Relaxed structures: MoSe2 on TiNBr

In the stack, the two sheets are strained by up to about 3% to share a cell.

The stack (Br12Mo8N12Se16Ti12), relaxed in r2SCAN+rVV10:
60
Lattice="6.6627 0 0 3.3313 11.6113 0 0 0 26.3288" pbc="T T F"
Br 3.331 1.935 6.984
Br 6.663 1.935 6.984
Br 3.331 5.806 6.983
Br 6.663 5.806 6.983
Br 3.331 9.676 6.984
Br 6.663 9.676 6.984
Ti 1.666 1.935 8.966
Ti 4.997 1.935 8.966
Ti 1.666 5.806 8.966
Ti 4.997 5.806 8.966
Ti 4.997 9.676 8.967
Ti 8.328 9.676 8.967
N 1.665 0 9.395
N 4.997 0 9.395
N 1.666 3.871 9.396
N 4.997 3.871 9.396
N 4.997 7.74 9.397
N 8.329 7.74 9.397
N 3.331 1.936 10.084
N 6.663 1.936 10.084
N 3.332 5.806 10.085
N 6.663 5.806 10.085
N 3.331 9.675 10.085
N 6.663 9.675 10.085
Ti 0 0 10.511
Ti 3.332 0 10.511
Ti 3.331 3.871 10.514
Ti 6.663 3.871 10.514
Ti 3.331 7.74 10.515
Ti 6.662 7.74 10.515
Br 1.662 0.007 12.493
Br 4.994 0.007 12.493
Br 1.665 3.864 12.498
Br 4.996 3.864 12.498
Br 5.001 7.741 12.501
Br 8.332 7.741 12.501
Se 3.64 2.104 16.014
Se 6.971 2.104 16.014
Se 1.978 5.012 16.023
Se 5.309 5.012 16.023
Se 3.639 7.911 16.024
Se 6.97 7.911 16.024
Se 5.309 10.807 16.027
Se 8.64 10.807 16.027
Mo 0.311 0.172 17.669
Mo 3.642 0.172 17.669
Mo 1.975 3.074 17.665
Mo 5.307 3.074 17.665
Mo 3.642 5.978 17.671
Mo 6.973 5.978 17.671
Mo 5.306 8.878 17.672
Mo 8.637 8.878 17.672
Se 3.641 2.105 19.314
Se 6.973 2.105 19.314
Se 1.975 5.006 19.316
Se 5.307 5.006 19.316
Se 3.641 7.91 19.319
Se 6.972 7.91 19.319
Se 5.307 10.814 19.317
Se 8.638 10.814 19.317
